Relaxed structures from a DFT study of these cases:
- tetrakis(dimethylamido)hafnium adsorbed on a full inhibitor layer of butylamine (bound by BuNH2 + OH* → C4H10N* + H2O; 4.2 per nm²) on amorphous HfO2 with 6.7 OH per nm²
- the reaction Hf(NMe2)4 → HfC8H24N4(H)* (in which the surface's O-H bond parts, with what it took from the surface in brackets; Hf(NMe2)4 = tetrakis(dimethylamido)hafnium) at a full inhibitor layer of butylamine (bound by BuNH2 + OH* → C4H10N* + H2O; 4.2 per nm²) on amorphous HfO2 with 6.7 OH per nm²
- the reaction [C4H9N]H* + Hf(NMe2)4 → [C4H9N]Hf(NMe2)3* + HNMe2 (Hf(NMe2)4 = tetrakis(dimethylamido)hafnium) at a full inhibitor layer of butylamine (bound by BuNH2 + OH* → C4H10N* + H2O; 4.2 per nm²) on amorphous HfO2 with 6.7 OH per nm²
- the reaction O-H* + Hf(NMe2)4 → O-Hf(NMe2)3* + HNMe2 (Hf(NMe2)4 = tetrakis(dimethylamido)hafnium) at a full inhibitor layer of butylamine (bound by BuNH2 + OH* → C4H10N* + H2O; 4.2 per nm²) on amorphous HfO2 with 6.7 OH per nm²
- tetrakis(dimethylamido)hafnium adsorbed on a full inhibitor layer of butylamine (bound by BuNH2 + OH* → C4H10N* + H2O; 4.2 per nm²), less one molecule per cell, on amorphous HfO2 with 6.7 OH per nm²
- the reaction O-H* + Hf(NMe2)4 → O-Hf(NMe2)3* + HNMe2 (Hf(NMe2)4 = tetrakis(dimethylamido)hafnium) at a full inhibitor layer of butylamine (bound by BuNH2 + OH* → C4H10N* + H2O; 4.2 per nm²), less one molecule per cell, on amorphous HfO2 with 6.7 OH per nm²
- the reaction Hf(NMe2)4 → HfC8H24N4(H)* (in which the surface's O-H bond parts, with what it took from the surface in brackets; Hf(NMe2)4 = tetrakis(dimethylamido)hafnium) at a full inhibitor layer of butylamine (bound by BuNH2 + OH* → C4H10N* + H2O; 4.2 per nm²), less one molecule per cell, on amorphous HfO2 with 6.7 OH per nm²
- the reaction [C4H10N]* + Hf(NMe2)4 → NMe2* + [C4H10N]Hf(NMe2)3 (Hf(NMe2)4 = tetrakis(dimethylamido)hafnium) at a full inhibitor layer of butylamine (bound by BuNH2 + OH* → C4H10N* + H2O; 4.2 per nm²), less one molecule per cell, on amorphous HfO2 with 6.7 OH per nm²

They can include metastable forms and reference structures, such as a clean host or a free molecule. Learned potentials proposed many of the starting structures, and made any amorphous part.

A slab (C22H67Hf29N7O59), relaxed in r2SCAN+rVV10 with the first 49 atoms held:
184
Lattice="11.0452 0 0 -0.3012 10.8186 0 0 0 32.5" pbc="T T F"
H 3.936 6.808 6
O 4.147 7.473 6.655
H 0.503 1.544 7.021
H 2.618 3.776 7.005
O 1.034 0.885 7.479
O 1.971 3.436 7.627
H 6.892 8.544 7.691
O 1.544 9.102 7.869
O 9.528 8.735 8.066
Hf 3.057 7.979 8.209
H 4.377 10.627 8.22
O 2.018 6.307 8.3
O 4.565 9.685 8.312
O 6.901 8.257 8.61
Hf -0.088 9.996 8.559
O 10.165 4.413 8.75
Hf 2.333 1.742 8.914
O 4.261 1.958 8.916
Hf 1.026 4.792 8.981
H 6.879 6.044 8.958
O 9.872 0.572 9.287
O 6.962 5.309 9.578
O 7.571 2.533 9.751
Hf 8.725 8.243 9.782
O 1.72 0.124 9.932
Hf 5.617 9.168 10.042
O 1.548 3.061 10.13
Hf 8.717 4.309 10.109
O 3.958 7.954 10.117
Hf 5.618 2.347 10.356
O 9.403 6.454 10.389
O 10.53 9.066 10.431
O 5.564 0.263 10.567
Hf 8.797 1.012 10.78
O 7.66 9.826 10.836
O 0.983 5.385 10.872
O 5.046 4.194 10.951
O 6.887 7.56 10.973
O 9.74 2.813 11.216
Hf 6.206 5.764 11.69
O 1.466 8.172 11.661
Hf 0.733 10.249 11.7
Hf -0.152 6.857 11.828
Hf 0.517 3.438 11.92
O 7.726 4.499 11.956
O 4.279 2.079 12.061
O 6.846 1.814 12.203
Hf 3.387 7.977 12.179
O 5.192 9.052 12.168
O 9.964 0.183 12.269
O 4.169 6.113 12.346
O 0.988 1.494 12.359
O 2.783 10.188 12.528
Hf 5.171 0.301 12.618
O 10.309 5.031 12.625
Hf 7.381 8.684 12.748
Hf 4.03 3.965 12.822
O 9.403 8.094 12.797
O 2.067 3.929 13.174
O 6.738 6.893 13.472
O 6.711 10.459 13.472
Hf 7.493 3.16 13.582
O 5.804 4.311 13.613
O 0.437 9.91 13.728
O 0.392 6.882 13.916
Hf 10.808 1.074 14.004
O 8.879 1.759 14.246
O 3.002 8.121 14.225
O -0.047 3.157 14.315
O 4.458 0.096 14.494
Hf 10.253 5.155 14.616
Hf 2.249 10.111 14.738
O 8.293 4.719 14.818
Hf 10.155 8.61 14.751
H 5.767 4.962 14.931
O 7.941 8.764 14.866
O 6.564 1.894 15.032
O 3.912 2.866 14.983
Hf 7.926 0.164 15.111
O 1.626 1.212 15.083
O 3.166 5.212 15.075
Hf 1.877 3.355 15.198
Hf 7.468 6.695 15.397
Hf 1.916 6.853 15.369
O 9.632 10.54 15.397
O 9.492 6.852 15.637
O 0.775 5.101 15.867
O 5.845 5.403 15.861
O 0.965 8.625 15.874
Hf 4.89 1.42 15.961
H 3.996 9.733 16.578
N 3.305 10.473 16.745
O 6.264 10.803 16.661
Hf 4.141 4.761 16.809
H 7.175 3.472 16.881
O 3.269 6.751 17.031
H 6.143 9.915 17.023
H 0.415 1.912 17.219
H 9.573 3.311 17.187
O 2.515 3.499 17.232
N 6.902 7.485 17.259
N 5.305 2.883 17.561
H 8.831 4.859 17.588
H 8.425 8.88 17.565
C 6.663 3.38 17.837
H 6.163 7.021 17.778
H 3.339 7.286 17.825
H 0.564 0.325 17.956
C 9.422 4.035 17.995
C 0.23 1.357 18.139
C 7.647 8.366 18.148
H 2.043 9.434 18.104
C 2.797 10.238 18.099
H 6.617 4.406 18.243
H 10.185 1.304 18.288
H 7.799 1.617 18.319
H 10.395 4.439 18.274
H 4.901 2.558 18.44
H 2.586 0.322 18.45
H 1.651 6.616 18.549
H 7.01 9.165 18.564
H 4.522 9.071 18.653
C 7.507 2.561 18.793
H -0.076 6.755 18.832
H 8.9 6.823 18.914
N 4.095 4.999 18.969
C 3.922 9.9 19.065
H 4.621 10.748 19.117
C 8.727 3.387 19.19
N 0.895 1.969 19.273
Hf 2.062 3.7 19.275
H 4.666 4.21 19.254
C 0.885 6.542 19.32
C 8.316 7.655 19.319
H 9.948 9.044 19.52
H 4.628 6.967 19.59
H 6.925 2.296 19.687
H 9.442 2.779 19.747
H 8.395 4.176 19.875
N 0.911 5.234 19.932
C 4.368 5.991 20.027
H 7.539 7.209 19.954
H 1.061 7.34 20.058
H 3.858 1.495 20.197
H 6.414 5.399 20.245
C 9.202 8.567 20.167
H 0.848 0.138 20.339
H 7.925 10.338 20.279
H 3.003 8.532 20.444
C 0.57 1.199 20.459
C 3.45 9.531 20.464
H 9.964 5.37 20.63
H 10.533 1.205 20.659
H 3.484 6.154 20.658
H 2.651 10.21 20.773
C 5.526 5.485 20.884
H 9.766 7.953 20.876
C 8.434 9.633 20.941
C -0.072 5.128 20.988
N 2.954 3.18 21.06
H 5.43 8.974 21.096
C 3.818 2.035 21.15
H 5.274 4.464 21.192
H 1.082 1.595 21.337
H 4.855 2.301 21.428
H -0.098 4.118 21.404
C 4.595 9.573 21.462
H 7.678 9.176 21.585
H 9.103 10.211 21.581
H 4.969 10.592 21.587
H 0.154 5.828 21.808
H 6.174 7.299 21.846
H 3.469 1.312 21.906
C 5.876 6.287 22.126
H 2.228 4.73 22.275
H 7.91 5.562 22.291
C 2.818 3.816 22.35
H 4.31 9.192 22.445
H 3.797 4.081 22.784
H 4.989 6.392 22.759
C 7.009 5.633 22.907
H 2.325 3.151 23.08
H 6.741 4.619 23.214
H 7.262 6.2 23.804

A slab (C16H50Hf28N4O59), relaxed in r2SCAN+rVV10 with the first 49 atoms held:
157
Lattice="11.0452 0 0 -0.3012 10.8186 0 0 0 30" pbc="T T F"
H 3.936 6.808 6
O 4.147 7.473 6.655
H 0.503 1.544 7.021
H 2.618 3.776 7.005
O 1.034 0.885 7.479
O 1.971 3.436 7.627
H 6.892 8.544 7.691
O 1.544 9.102 7.87
O 9.528 8.735 8.066
Hf 3.057 7.979 8.209
H 4.377 10.627 8.22
O 2.018 6.307 8.3
O 4.565 9.685 8.312
O 6.901 8.257 8.61
Hf -0.088 9.996 8.559
O 10.165 4.413 8.75
Hf 2.333 1.742 8.914
O 4.261 1.958 8.916
Hf 1.026 4.792 8.981
H 6.879 6.044 8.958
O 9.872 0.572 9.287
O 6.962 5.309 9.578
O 7.571 2.533 9.751
Hf 8.725 8.243 9.782
O 1.72 0.124 9.932
Hf 5.617 9.168 10.042
O 1.548 3.061 10.13
Hf 8.717 4.309 10.109
O 3.958 7.954 10.117
Hf 5.618 2.347 10.356
O 9.403 6.454 10.389
O 10.53 9.066 10.431
O 5.564 0.263 10.567
Hf 8.797 1.012 10.78
O 7.66 9.826 10.836
O 0.983 5.385 10.872
O 5.046 4.194 10.951
O 6.887 7.56 10.973
O 9.74 2.813 11.216
Hf 6.206 5.764 11.69
O 1.466 8.172 11.661
Hf 0.733 10.249 11.7
Hf -0.152 6.857 11.828
Hf 0.517 3.438 11.92
O 7.726 4.499 11.956
O 4.279 2.079 12.061
O 6.846 1.814 12.203
Hf 3.387 7.977 12.179
O 5.192 9.052 12.168
O 9.976 0.181 12.257
O 4.173 6.119 12.347
O 1.005 1.493 12.356
O 2.797 10.191 12.538
Hf 5.146 0.291 12.633
O 10.284 5.035 12.594
Hf 7.375 8.685 12.75
Hf 4.044 3.963 12.812
O 9.406 8.103 12.792
O 2.077 3.997 13.156
O 6.736 6.889 13.461
O 6.702 10.461 13.482
Hf 7.479 3.15 13.585
O 5.801 4.311 13.623
O 0.447 9.917 13.728
O 0.396 6.858 13.901
Hf 10.792 1.07 13.992
O -0.047 3.154 14.212
O 3.002 8.126 14.247
O 8.864 1.752 14.259
O 4.467 0.075 14.543
Hf 10.244 5.137 14.58
Hf 10.154 8.616 14.739
O 8.299 4.693 14.843
Hf 2.247 10.1 14.766
O 3.873 2.813 14.906
O 7.93 8.751 14.863
H 5.726 4.994 14.96
Hf 7.899 0.157 15.131
O 1.574 1.232 15.1
O 6.554 1.894 15.06
Hf 1.883 3.35 15.119
O 3.21 5.254 15.128
Hf 1.897 6.82 15.349
Hf 7.489 6.677 15.383
O 9.615 10.529 15.379
O 9.514 6.839 15.592
O 0.753 5.017 15.841
O 5.837 5.444 15.873
O 0.955 8.627 15.86
Hf 4.854 1.462 15.976
O 6.216 10.762 16.678
N 3.098 10.697 16.827
Hf 4.181 4.914 16.936
H 9.302 2.45 16.986
H 7.263 3.175 16.97
H 6.104 9.853 16.998
H 3.679 9.895 17.088
O 2.562 3.481 17.192
O 2.859 6.64 17.199
N 7.068 7.429 17.286
H 8.559 8.879 17.442
N 5.274 3.021 17.585
H 1.938 1.06 17.711
H 1.858 3.836 17.747
H 9.402 0.871 17.791
C 2.464 0.128 17.936
C 9.574 1.945 17.919
C 6.706 3.259 17.904
H 6.443 6.882 17.873
H 9.478 6.584 17.997
H 2.713 7.094 18.031
H 1.399 10.16 17.974
H 10.653 2.072 18.051
C 8.036 8.16 18.089
H 6.866 4.292 18.247
H 4.786 2.8 18.455
H 10.663 8.722 18.529
H 7.049 1.281 18.682
N 4.7 5.65 18.812
C 9.099 7.279 18.753
H 4.538 7.737 18.833
H 7.546 8.775 18.864
C 7.276 2.317 18.955
H 4.107 0.793 19.145
C 8.789 2.485 19.111
H 0.692 6.52 19.052
C 3.162 0.254 19.289
H 9.022 3.547 19.258
C 10.263 8.077 19.321
H 5.248 5.019 19.389
H 8.637 6.668 19.539
C 4.499 6.894 19.539
H 3.139 10.075 19.656
H 0.359 0.245 19.776
C 0.334 7.183 19.846
H 6.781 2.511 19.916
H 2.132 1.999 19.991
H 9.121 1.968 20.017
H 3.506 6.934 20.023
H 9.912 8.744 20.117
H 6.543 7.003 20.162
H 1.183 7.765 20.213
C 2.328 0.978 20.343
H 5.55 9.28 20.411
C 5.553 7.144 20.609
C 1.006 0.289 20.655
H -0.013 6.55 20.667
H 0.871 10.08 20.989
C 5.473 8.539 21.215
H 2.914 1.076 21.262
H 0.461 0.812 21.443
H 5.457 6.388 21.398
H 4.487 8.686 21.672
H 7.555 8.674 21.791
C 6.567 8.79 22.243
H 6.507 9.797 22.66
H 6.498 8.08 23.071

A slab (C24H74Hf29N8O59), relaxed in r2SCAN+rVV10 with the first 49 atoms held:
194
Lattice="11.0452 0 0 -0.3012 10.8186 0 0 0 32.5" pbc="T T F"
H 3.936 6.808 6
O 4.147 7.473 6.655
H 0.503 1.544 7.021
H 2.618 3.776 7.005
O 1.034 0.885 7.479
O 1.971 3.436 7.627
H 6.892 8.544 7.691
O 1.544 9.102 7.869
O 9.528 8.735 8.066
Hf 3.057 7.979 8.209
H 4.377 10.627 8.22
O 2.018 6.307 8.3
O 4.565 9.685 8.312
O 6.901 8.257 8.61
Hf -0.088 9.996 8.559
O 10.165 4.413 8.75
Hf 2.333 1.742 8.914
O 4.261 1.958 8.916
Hf 1.026 4.792 8.981
H 6.879 6.044 8.958
O 9.872 0.572 9.287
O 6.962 5.309 9.578
O 7.571 2.533 9.751
Hf 8.725 8.243 9.782
O 1.72 0.124 9.932
Hf 5.617 9.168 10.042
O 1.548 3.061 10.13
Hf 8.717 4.309 10.109
O 3.958 7.954 10.117
Hf 5.618 2.347 10.356
O 9.403 6.454 10.389
O 10.53 9.066 10.431
O 5.564 0.263 10.567
Hf 8.797 1.012 10.78
O 7.66 9.826 10.836
O 0.983 5.385 10.872
O 5.046 4.194 10.951
O 6.887 7.56 10.973
O 9.74 2.813 11.216
Hf 6.206 5.764 11.69
O 1.466 8.172 11.661
Hf 0.733 10.249 11.7
Hf -0.152 6.857 11.828
Hf 0.517 3.438 11.92
O 7.726 4.499 11.956
O 4.279 2.079 12.061
O 6.846 1.814 12.203
Hf 3.387 7.977 12.179
O 5.192 9.052 12.168
O 9.987 0.177 12.25
O 4.184 6.124 12.35
O 1.012 1.492 12.365
O 2.795 10.191 12.54
Hf 5.133 0.291 12.629
O 10.285 5.033 12.598
Hf 4.05 3.967 12.831
O 9.401 8.108 12.802
Hf 7.37 8.67 12.759
O 2.075 3.984 13.122
O 6.757 6.869 13.47
O 6.705 10.456 13.478
Hf 7.496 3.16 13.566
O 5.816 4.313 13.642
O 0.453 9.917 13.732
O 0.403 6.867 13.902
Hf 10.796 1.061 13.985
O 8.872 1.745 14.227
O -0.043 3.152 14.213
O 3.032 8.136 14.252
O 4.468 0.069 14.54
Hf 10.282 5.162 14.583
Hf 10.171 8.598 14.741
O 3.861 2.772 14.837
O 8.322 4.704 14.849
Hf 2.244 10.107 14.785
O 7.904 8.723 14.899
O 6.574 1.929 15.046
H 5.748 4.948 14.995
O 3.233 5.178 15.027
Hf 7.902 0.174 15.108
O 1.571 1.215 15.117
Hf 1.888 3.323 15.073
Hf 7.51 6.65 15.401
Hf 1.981 6.838 15.398
O 9.603 10.517 15.371
O 9.542 6.838 15.616
O 0.797 5.025 15.837
Hf 4.874 1.481 15.95
O 5.828 5.43 15.904
O 0.967 8.631 15.859
O 6.506 0.062 16.65
H 9.079 2.916 16.697
N 3.231 10.658 16.831
Hf 4.08 4.993 16.87
H 3.831 9.828 16.867
H 7.107 3.493 16.977
O 3.008 6.657 17.117
H 6.068 10.071 17.149
O 2.509 3.53 17.165
H 9.553 1.324 17.316
H 7.848 9.186 17.267
N 7.163 7.255 17.375
C 9.542 2.397 17.539
H 1.727 3.981 17.514
H 10.592 2.704 17.57
N 5.179 3.029 17.592
C 6.584 3.351 17.922
H 10.627 6.152 18.03
H 6.668 6.633 18.003
C 7.499 8.489 18.034
C 3.018 0.034 18.196
H 2.652 1.065 18.273
H 7.204 1.339 18.349
H 6.659 4.33 18.434
H 1.941 6.217 18.413
H 0.765 8.15 18.446
H 1.855 10.204 18.4
H 4.69 2.775 18.453
H 6.603 8.953 18.494
H 9.537 8.218 18.638
H 0.133 4.607 18.713
H 5.038 0.306 18.828
C 7.329 2.335 18.777
H 4.825 7.327 18.793
C 8.817 2.674 18.851
C 0.026 5.672 18.91
H 8.76 10.623 18.859
H 8.934 3.73 19.126
C 8.59 8.506 19.103
N 4.194 5.319 19.224
H 4.095 9.536 19.179
C 3.847 10.607 19.207
N 1.331 6.273 19.251
C 1.148 7.731 19.383
H 0.469 2.431 19.469
H 2.201 2.738 19.529
H 4.964 4.713 19.495
H 2.1 8.209 19.597
H 9.281 2.095 19.654
C 4.568 6.698 19.655
C 8.69 9.912 19.69
H 6.898 2.303 19.783
H 10.389 5.782 19.756
H 8.382 7.77 19.888
H 3.684 7.199 20.086
H -0.24 10.075 20.074
C 1.311 2.587 20.158
H 0.452 7.948 20.189
H 7.754 10.156 20.207
H 6.61 6.382 20.28
H 6.127 8.841 20.54
C 9.866 10.134 20.626
C 3.948 0.227 20.656
H 3.712 1.297 20.684
H 1.462 1.651 20.712
C 5.666 6.742 20.711
H 5.912 3.928 20.847
Hf 2.631 5.035 20.867
N 1.118 3.71 21.044
H 1.613 10.329 20.972
H 10.126 0.3 21.099
H 4.911 0.127 21.17
C 5.858 8.124 21.32
H 10.101 3.455 21.44
H 9.896 9.384 21.422
C 2.599 10.263 21.435
H 5.414 6.044 21.515
H 2.857 9.202 21.49
H 4.899 8.463 21.725
H 5.622 2.46 21.787
C 5.458 3.549 21.764
H 0.284 6.539 21.842
N 4.059 3.878 21.864
C 0.023 3.517 21.959
H 7.87 7.779 22.062
N 2.311 6.35 22.395
C 6.902 8.135 22.427
H 0.143 2.582 22.53
H 2.506 10.636 22.458
H 6.042 3.969 22.603
C 0.985 6.9 22.601
H 0.977 8 22.565
H -0.032 4.338 22.675
H 7.049 9.138 22.831
H 3.635 2.169 23.054
C 3.546 3.266 23.085
H 2.496 3.513 23.246
H 6.601 7.482 23.25
H 4.177 6.261 23.342
C 3.202 6.734 23.467
H 3.35 7.825 23.51
H 0.581 6.604 23.582
H 4.108 3.61 23.967
H 2.802 6.428 24.446

A slab (C16H50Hf28N4O59), relaxed in r2SCAN+rVV10 with the first 49 atoms held:
157
Lattice="11.0452 0 0 -0.3012 10.8186 0 0 0 30" pbc="T T F"
H 3.936 6.808 6
O 4.147 7.473 6.655
H 0.503 1.544 7.021
H 2.618 3.776 7.005
O 1.034 0.885 7.479
O 1.971 3.436 7.627
H 6.892 8.544 7.691
O 1.544 9.102 7.87
O 9.528 8.735 8.066
Hf 3.057 7.979 8.209
H 4.377 10.627 8.22
O 2.018 6.307 8.3
O 4.565 9.685 8.312
O 6.901 8.257 8.61
Hf -0.088 9.996 8.559
O 10.165 4.413 8.75
Hf 2.333 1.742 8.914
O 4.261 1.958 8.916
Hf 1.026 4.792 8.981
H 6.879 6.044 8.958
O 9.872 0.572 9.287
O 6.962 5.309 9.578
O 7.571 2.533 9.751
Hf 8.725 8.243 9.782
O 1.72 0.124 9.932
Hf 5.617 9.168 10.042
O 1.548 3.061 10.13
Hf 8.717 4.309 10.109
O 3.958 7.954 10.117
Hf 5.618 2.347 10.356
O 9.403 6.454 10.389
O 10.53 9.066 10.431
O 5.564 0.263 10.567
Hf 8.797 1.012 10.78
O 7.66 9.826 10.836
O 0.983 5.385 10.872
O 5.046 4.194 10.951
O 6.887 7.56 10.973
O 9.74 2.813 11.216
Hf 6.206 5.764 11.69
O 1.466 8.172 11.661
Hf 0.733 10.249 11.7
Hf -0.152 6.857 11.828
Hf 0.517 3.438 11.92
O 7.726 4.499 11.956
O 4.279 2.079 12.061
O 6.846 1.814 12.203
Hf 3.387 7.977 12.179
O 5.192 9.052 12.168
O 9.976 0.182 12.256
O 4.174 6.119 12.347
O 1.005 1.494 12.356
O 2.795 10.191 12.537
Hf 5.149 0.292 12.632
O 10.284 5.035 12.594
Hf 4.044 3.963 12.814
O 9.405 8.103 12.792
Hf 7.373 8.683 12.752
O 2.076 4.001 13.156
O 6.736 6.887 13.462
O 6.703 10.462 13.485
Hf 7.479 3.15 13.587
O 5.801 4.309 13.627
O 0.445 9.917 13.726
O 0.397 6.858 13.9
Hf 10.79 1.07 13.991
O -0.048 3.154 14.213
O 3.004 8.126 14.245
O 8.863 1.75 14.261
O 4.464 0.073 14.539
Hf 10.245 5.138 14.579
Hf 10.153 8.615 14.737
O 8.3 4.694 14.841
Hf 2.246 10.101 14.759
O 3.871 2.811 14.903
O 7.927 8.748 14.865
H 5.733 4.977 14.977
Hf 7.897 0.157 15.136
O 1.572 1.232 15.095
O 6.554 1.896 15.067
Hf 1.883 3.351 15.116
O 3.216 5.255 15.131
Hf 1.9 6.82 15.346
Hf 7.489 6.672 15.386
O 9.614 10.526 15.376
O 9.514 6.838 15.593
O 0.755 5.02 15.838
O 5.848 5.424 15.891
O 0.958 8.627 15.856
Hf 4.849 1.456 15.974
O 6.191 10.756 16.667
N 3.083 10.71 16.824
Hf 4.178 4.913 16.946
H 6.067 9.847 16.98
H 9.219 2.196 17.091
H 7.241 3.085 17.054
H 3.64 9.897 17.099
O 2.545 3.496 17.194
O 2.861 6.645 17.199
N 7.071 7.428 17.285
H 8.452 8.982 17.378
N 5.229 3 17.606
H 1.976 1.126 17.734
H 1.832 3.876 17.722
H 1.275 10.238 17.827
C 2.407 0.135 17.897
H 9.147 0.612 17.895
H 6.459 6.882 17.887
C 9.424 1.663 18.025
C 6.658 3.189 17.97
H 9.531 6.777 18.031
H 2.723 7.109 18.026
C 7.986 8.254 18.057
H 10.507 1.681 18.173
H 6.843 4.215 18.32
H 10.575 9.013 18.361
H 4.71 2.773 18.456
C 9.122 7.495 18.75
H 6.855 1.2 18.766
N 4.691 5.646 18.824
H 4.517 7.729 18.829
H 7.453 8.862 18.808
C 7.154 2.219 19.035
H 0.745 6.926 19.055
C 8.673 2.273 19.206
C 10.24 8.417 19.218
C 3.004 0.065 19.294
H 3.905 0.693 19.345
H 8.987 3.313 19.35
H 5.22 5.005 19.408
C 4.507 6.895 19.546
H 3.043 9.858 19.495
H 8.728 6.911 19.592
C 0.382 7.653 19.788
H 6.664 2.456 19.989
H 1.209 8.32 20.049
H 9.859 9.129 19.961
H 8.954 1.738 20.118
H 3.531 6.939 20.064
H 6.572 7.024 20.087
H 1.773 1.557 20.218
H 0.771 10.771 20.225
H 5.531 9.3 20.342
C 2.013 0.498 20.366
C 5.601 7.168 20.571
H 0.107 7.097 20.689
C 5.537 8.571 21.161
H 5.542 6.422 21.375
H 7.655 8.773 21.558
H 4.589 8.706 21.693
C 2.528 0.275 21.781
H 3.481 0.787 21.938
H 2.392 10.03 21.97
C 6.705 8.864 22.092
H 1.823 0.64 22.53
H 6.649 9.873 22.504
H 6.728 8.162 22.928

A slab (C24H74Hf29N8O59), relaxed in r2SCAN+rVV10 with the first 49 atoms held:
194
Lattice="11.0452 0 0 -0.3012 10.8186 0 0 0 32.5" pbc="T T F"
H 3.936 6.808 6
O 4.147 7.473 6.655
H 0.503 1.544 7.021
H 2.618 3.776 7.005
O 1.034 0.885 7.479
O 1.971 3.436 7.627
H 6.892 8.544 7.691
O 1.544 9.102 7.869
O 9.528 8.735 8.066
Hf 3.057 7.979 8.209
H 4.377 10.627 8.22
O 2.018 6.307 8.3
O 4.565 9.685 8.312
O 6.901 8.257 8.61
Hf -0.088 9.996 8.559
O 10.165 4.413 8.75
Hf 2.333 1.742 8.914
O 4.261 1.958 8.916
Hf 1.026 4.792 8.981
H 6.879 6.044 8.958
O 9.872 0.572 9.287
O 6.962 5.309 9.578
O 7.571 2.533 9.751
Hf 8.725 8.243 9.782
O 1.72 0.124 9.932
Hf 5.617 9.168 10.042
O 1.548 3.061 10.13
Hf 8.717 4.309 10.109
O 3.958 7.954 10.117
Hf 5.618 2.347 10.356
O 9.403 6.454 10.389
O 10.53 9.066 10.431
O 5.564 0.263 10.567
Hf 8.797 1.012 10.78
O 7.66 9.826 10.836
O 0.983 5.385 10.872
O 5.046 4.194 10.951
O 6.887 7.56 10.973
O 9.74 2.813 11.216
Hf 6.206 5.764 11.69
O 1.466 8.172 11.661
Hf 0.733 10.249 11.7
Hf -0.152 6.857 11.828
Hf 0.517 3.438 11.92
O 7.726 4.499 11.956
O 4.279 2.079 12.061
O 6.846 1.814 12.203
Hf 3.387 7.977 12.179
O 5.192 9.052 12.168
O 9.984 0.184 12.255
O 1.017 1.503 12.369
O 4.167 6.134 12.356
Hf 5.145 0.3 12.644
O 10.284 5.041 12.61
O 2.792 10.191 12.567
Hf 4.044 3.947 12.791
O 9.408 8.101 12.786
Hf 7.37 8.698 12.753
O 2.065 4.111 13.16
O 6.722 6.904 13.465
O 6.685 10.471 13.494
Hf 7.428 3.168 13.605
O 5.784 4.37 13.622
O 0.442 9.907 13.735
O 0.399 6.856 13.926
Hf 10.767 1.064 13.994
O -0.042 3.148 14.202
O 3.002 8.101 14.248
O 8.839 1.766 14.277
O 4.458 0.11 14.564
O 3.849 2.785 14.607
Hf 10.241 5.14 14.599
Hf 10.129 8.605 14.733
O 7.932 8.753 14.837
Hf 2.248 10.107 14.764
O 8.282 4.697 14.863
O 1.561 1.211 15.101
O 6.497 1.937 15.07
Hf 1.892 3.339 15.061
Hf 7.862 0.179 15.151
H 5.544 5.069 15.219
O 3.182 5.148 15.414
Hf 7.438 6.652 15.369
Hf 1.92 6.837 15.371
O 9.594 10.527 15.371
O 9.475 6.833 15.592
Hf 4.724 1.608 15.932
O 0.757 4.99 15.866
O 0.959 8.597 15.884
O 5.737 5.521 16.084
O 6.197 10.799 16.699
N 3.11 10.754 16.815
H 9.327 2.195 16.916
O 2.945 3.001 16.945
H 7.343 3.189 16.934
H 6.104 9.87 16.974
O 3.115 6.913 17.13
H 3.808 10.061 17.089
Hf 4.015 4.935 17.239
N 7.065 7.602 17.2
H 8.715 8.876 17.372
H 1.586 0.571 17.59
N 5.377 3.144 17.636
H 2.454 2.639 17.691
H 9.247 0.657 17.804
H 6.426 7.098 17.8
H 3.033 7.585 17.809
C 9.565 1.702 17.866
C 6.823 3.317 17.886
C 2.552 0.207 17.962
H 10.653 1.69 17.955
C 8.065 8.263 18.013
H 9.564 6.729 18.11
H 7.058 4.347 18.199
H 0.716 3.707 18.271
H 0.94 6.126 18.292
H 1.552 9.035 18.356
H 4.975 2.685 18.463
H 2.977 1.009 18.593
H 7.045 1.341 18.692
H 4.838 7.883 18.672
H 7.61 8.98 18.72
C 8.934 7.285 18.81
C 7.367 2.36 18.938
C 2.014 9.863 18.907
C 8.89 2.396 19.042
H 9.229 3.438 19.112
H 5.926 5.6 19.135
C 1.358 3.673 19.163
N 2.349 4.76 19.153
N 4.928 5.802 19.167
C 1.51 5.974 19.219
H 1.83 2.692 19.268
H 8.266 6.544 19.261
H 2.987 9.523 19.291
H 2.087 6.874 19.418
C 4.786 7.23 19.556
H 10.814 8.001 19.597
H 0.085 10.262 19.766
H 6.923 2.621 19.904
C 9.767 7.956 19.903
H 5.596 9.784 19.903
H 9.202 1.909 19.973
H 0.681 3.752 20.028
H 0.772 5.889 20.024
H 3.79 7.379 19.99
H 9.444 8.999 20.006
C 1.132 10.309 20.069
H 6.81 7.585 20.174
H 1.635 0.548 20.263
H 7.307 5.172 20.384
C 5.803 7.745 20.563
H 3.809 0.657 20.683
H 5.209 1.734 20.656
Hf 3.905 4.618 20.849
C 5.606 9.229 20.851
C 4.288 1.501 21.194
H 9.887 6.213 21.194
H 1.298 8.44 21.155
N 3.428 2.659 21.277
C 9.639 7.276 21.259
H 4.619 9.38 21.302
C 1.364 9.514 21.344
H 7.671 9.692 21.313
C 7.18 4.759 21.385
H 7.857 3.891 21.464
H 5.739 7.17 21.49
H 8.612 7.344 21.622
N 5.814 4.401 21.659
H 2.362 9.712 21.746
C 6.681 9.801 21.764
H 1.69 1.574 21.871
H 1.083 5.27 21.889
H 6.821 0.045 21.957
H 10.285 7.729 22.011
H 7.553 5.508 22.1
H 0.639 9.762 22.122
H 4.574 1.141 22.196
C 2.326 2.411 22.188
H 1.678 3.283 22.282
N 3.09 5.764 22.333
C 1.674 5.809 22.633
H 1.296 6.84 22.656
H 6.697 9.282 22.726
H 6.367 2.828 22.978
C 5.784 3.762 22.971
H 2.693 2.165 23.199
H 4.896 6.391 23.21
H 4.764 3.525 23.282
C 3.821 6.507 23.342
H 3.582 7.582 23.302
H 1.456 5.361 23.615
H 6.221 4.418 23.74
H 3.567 6.158 24.354
